Relaxed structures: monolayer ZrSe3 on Cr(110)

The learned potential PET-MAD placed the sheet on the contact. DFT then relaxed the sheet and the contact's outer planes.

The sheet on a slab of the contact (Cr90Se30Zr10), relaxed in r2SCAN+rVV10:
130
Lattice="-7.5221 5.4483 0 -3.7611 -10.8965 0 0 0 30.3703" pbc="T T F"
Cr -4.388 -8.172 7.015
Cr -6.686 -7.264 7.015
Cr -8.985 -6.356 7.015
Cr -2.716 -6.356 7.015
Cr -5.015 -5.448 7.015
Cr -7.313 -4.54 7.015
Cr -9.612 -3.632 7.015
Cr -3.343 -3.632 7.015
Cr -5.642 -2.724 7.015
Cr -7.94 -1.816 7.015
Cr -1.672 -1.816 7.015
Cr -3.97 -0.908 7.015
Cr -6.268 0 7.015
Cr 0 0 7.015
Cr -8.567 0.908 7.015
Cr -2.298 0.908 7.015
Cr -4.597 1.816 7.015
Cr -6.895 2.724 7.015
Cr -4.075 -9.534 8.9
Cr -6.373 -8.626 8.9
Cr -4.701 -6.81 8.9
Cr -7 -5.902 8.9
Cr -9.298 -4.994 8.9
Cr -3.03 -4.994 8.9
Cr -5.328 -4.086 8.9
Cr -7.627 -3.178 8.9
Cr -1.358 -3.178 8.9
Cr -9.925 -2.27 8.9
Cr -3.657 -2.27 8.9
Cr -5.955 -1.362 8.9
Cr -8.254 -0.454 8.9
Cr -1.985 -0.454 8.9
Cr -4.283 0.454 8.9
Cr -6.582 1.362 8.9
Cr -4.91 3.178 8.9
Cr -7.209 4.086 8.9
Cr -4.388 -8.172 10.901
Cr -6.686 -7.264 10.901
Cr -8.985 -6.356 10.901
Cr -2.716 -6.356 10.901
Cr -5.015 -5.448 10.901
Cr -7.313 -4.54 10.901
Cr -9.612 -3.632 10.901
Cr -3.343 -3.632 10.901
Cr -5.642 -2.724 10.901
Cr -7.94 -1.816 10.901
Cr -1.672 -1.816 10.901
Cr -3.97 -0.908 10.901
Cr -6.268 0 10.901
Cr 0 0 10.901
Cr -8.567 0.908 10.901
Cr -2.298 0.908 10.901
Cr -4.597 1.816 10.901
Cr -6.895 2.724 10.901
Cr -4.075 -9.534 12.886
Cr -6.373 -8.626 12.886
Cr -4.701 -6.81 12.886
Cr -7 -5.902 12.886
Cr -9.298 -4.994 12.886
Cr -3.03 -4.994 12.886
Cr -5.328 -4.086 12.886
Cr -7.627 -3.178 12.886
Cr -1.358 -3.178 12.886
Cr -9.925 -2.27 12.886
Cr -3.657 -2.27 12.886
Cr -5.955 -1.362 12.886
Cr -8.254 -0.454 12.886
Cr -1.985 -0.454 12.886
Cr -4.283 0.454 12.886
Cr -6.582 1.362 12.886
Cr -4.91 3.178 12.886
Cr -7.209 4.086 12.886
Cr -4.348 -8.218 14.687
Cr -9.596 -3.595 14.745
Cr -8.07 -1.874 14.697
Cr -3.96 -0.828 14.713
Cr -6.905 2.687 14.717
Cr -6.601 -7.257 14.795
Cr -3.301 -3.64 14.754
Cr -1.72 -1.837 14.831
Cr -8.567 0.902 14.797
Cr -2.297 0.885 14.815
Cr -8.947 -6.283 14.913
Cr -2.714 -6.312 14.932
Cr -5.032 -5.409 14.873
Cr -7.333 -4.574 14.867
Cr -6.228 -0.01 14.891
Cr -4.616 1.844 14.913
Cr -5.541 -2.743 15.127
Cr -0.069 0.021 15.12
Se -4.46 -7.066 16.64
Se -3.495 -2.097 16.614
Se -6.998 -1.595 16.642
Se -7.92 -7.411 16.716
Se -7.702 3.532 16.701
Se -9.416 -4.596 16.863
Se -5.817 -4.435 16.949
Se -1.84 -4.984 17.08
Se -5.428 0.823 17.181
Se -1.74 0.88 17.189
Zr -7.458 -5.734 18.812
Zr -3.594 -0.358 18.776
Zr -7.467 5.208 18.782
Zr -3.636 -5.655 18.85
Zr -7.336 -0.185 18.884
Se -3.549 -8.338 19.652
Se -7.416 -2.881 19.67
Se -3.63 -2.95 19.736
Se -7.387 2.536 19.73
Se -3.598 2.536 19.726
Se -9.297 -5.61 20.661
Se -5.576 -5.606 20.675
Se -9.293 -0.161 20.732
Se -5.431 -0.155 20.732
Se -1.757 -0.17 20.71
Zr -5.46 -8.332 21.733
Zr -9.261 -2.855 21.786
Zr -5.551 -2.852 21.763
Zr -1.699 -2.897 21.812
Zr -5.524 2.58 21.79
Se -3.636 -7.056 23.238
Se -7.394 -4.133 23.239
Se -7.366 3.97 23.238
Se -3.612 -9.682 23.262
Se -7.354 -7.091 23.305
Se -3.656 -4.107 23.33
Se -3.624 -1.69 23.322
Se -7.385 -1.496 23.282
Se -7.367 1.173 23.254
Se -3.593 1.391 23.323

The sheet on a slab of the contact (Cr108Se30Zr10), relaxed in r2SCAN+rVV10:
148
Lattice="-7.5221 5.4483 0 -3.7611 -10.8965 0 0 0 32.3658" pbc="T T F"
Cr -4.075 -9.534 7.014
Cr -6.373 -8.626 7.014
Cr -4.701 -6.81 7.014
Cr -7 -5.902 7.014
Cr -9.298 -4.994 7.014
Cr -3.03 -4.994 7.014
Cr -5.328 -4.086 7.014
Cr -7.627 -3.178 7.014
Cr -1.358 -3.178 7.014
Cr -9.925 -2.27 7.014
Cr -3.657 -2.27 7.014
Cr -5.955 -1.362 7.014
Cr -8.254 -0.454 7.014
Cr -1.985 -0.454 7.014
Cr -4.283 0.454 7.014
Cr -6.582 1.362 7.014
Cr -4.91 3.178 7.014
Cr -7.209 4.086 7.014
Cr -4.388 -8.172 8.902
Cr -6.686 -7.264 8.902
Cr -8.985 -6.356 8.902
Cr -2.716 -6.356 8.902
Cr -5.015 -5.448 8.902
Cr -7.313 -4.54 8.902
Cr -9.612 -3.632 8.902
Cr -3.343 -3.632 8.902
Cr -5.642 -2.724 8.902
Cr -7.94 -1.816 8.902
Cr -1.672 -1.816 8.902
Cr -3.97 -0.908 8.902
Cr -6.268 0 8.902
Cr 0 0 8.902
Cr -8.567 0.908 8.902
Cr -2.298 0.908 8.902
Cr -4.597 1.816 8.902
Cr -6.895 2.724 8.902
Cr -4.075 -9.534 10.904
Cr -6.373 -8.626 10.904
Cr -4.701 -6.81 10.904
Cr -7 -5.902 10.904
Cr -9.298 -4.994 10.904
Cr -3.03 -4.994 10.904
Cr -5.328 -4.086 10.904
Cr -7.627 -3.178 10.904
Cr -1.358 -3.178 10.904
Cr -9.925 -2.27 10.904
Cr -3.657 -2.27 10.904
Cr -5.955 -1.362 10.904
Cr -8.254 -0.454 10.904
Cr -1.985 -0.454 10.904
Cr -4.283 0.454 10.904
Cr -6.582 1.362 10.904
Cr -4.91 3.178 10.904
Cr -7.209 4.086 10.904
Cr -4.388 -8.172 12.887
Cr -6.686 -7.264 12.887
Cr -8.985 -6.356 12.887
Cr -2.716 -6.356 12.887
Cr -5.015 -5.448 12.887
Cr -7.313 -4.54 12.887
Cr -9.612 -3.632 12.887
Cr -3.343 -3.632 12.887
Cr -5.642 -2.724 12.887
Cr -7.94 -1.816 12.887
Cr -1.672 -1.816 12.887
Cr -3.97 -0.908 12.887
Cr -6.268 0 12.887
Cr 0 0 12.887
Cr -8.567 0.908 12.887
Cr -2.298 0.908 12.887
Cr -4.597 1.816 12.887
Cr -6.895 2.724 12.887
Cr -4.075 -9.534 14.875
Cr -6.373 -8.626 14.875
Cr -4.701 -6.81 14.875
Cr -7 -5.902 14.875
Cr -9.298 -4.994 14.875
Cr -3.03 -4.994 14.875
Cr -5.328 -4.086 14.875
Cr -7.627 -3.178 14.875
Cr -1.358 -3.178 14.875
Cr -9.925 -2.27 14.875
Cr -3.657 -2.27 14.875
Cr -5.955 -1.362 14.875
Cr -8.254 -0.454 14.875
Cr -1.985 -0.454 14.875
Cr -4.283 0.454 14.875
Cr -6.582 1.362 14.875
Cr -4.91 3.178 14.875
Cr -7.209 4.086 14.875
Cr -4.345 -8.219 16.68
Cr -9.595 -3.589 16.739
Cr -8.071 -1.873 16.686
Cr -3.958 -0.827 16.706
Cr -6.908 2.682 16.716
Cr -6.598 -7.259 16.794
Cr -3.303 -3.637 16.752
Cr -1.722 -1.835 16.827
Cr -8.566 0.904 16.791
Cr -2.301 0.886 16.811
Cr -8.949 -6.279 16.9
Cr -2.717 -6.312 16.929
Cr -5.033 -5.409 16.862
Cr -7.329 -4.571 16.863
Cr -6.227 0.002 16.89
Cr -4.61 1.843 16.906
Cr -5.546 -2.735 17.108
Cr -0.063 0.022 17.104
Se -4.47 -7.059 18.633
Se -3.499 -2.092 18.61
Se -6.998 -1.587 18.632
Se -7.925 -7.407 18.71
Se -7.706 3.539 18.697
Se -9.416 -4.592 18.856
Se -5.817 -4.427 18.94
Se -1.84 -4.981 19.077
Se -5.423 0.826 19.182
Se -1.743 0.886 19.185
Zr -7.455 -5.728 20.802
Zr -3.635 -5.652 20.848
Zr -3.594 -0.354 20.773
Zr -7.464 5.215 20.776
Zr -7.33 -0.182 20.875
Se -3.546 -8.335 21.646
Se -7.411 -2.878 21.663
Se -3.625 -2.948 21.733
Se -7.383 2.54 21.725
Se -3.595 2.54 21.719
Se -9.293 -5.607 22.655
Se -5.575 -5.603 22.67
Se -9.289 -0.159 22.726
Se -5.428 -0.152 22.729
Se -1.753 -0.17 22.706
Zr -5.458 -8.329 23.726
Zr -9.257 -2.853 23.778
Zr -1.695 -2.896 23.806
Zr -5.547 -2.85 23.756
Zr -5.519 2.583 23.784
Se -3.631 -7.061 25.238
Se -7.39 -4.126 25.237
Se -7.362 3.968 25.233
Se -3.608 -9.677 25.254
Se -7.35 -7.086 25.298
Se -3.652 -4.106 25.324
Se -3.62 -1.692 25.32
Se -7.381 -1.489 25.271
Se -7.363 1.181 25.256
Se -3.588 1.396 25.318
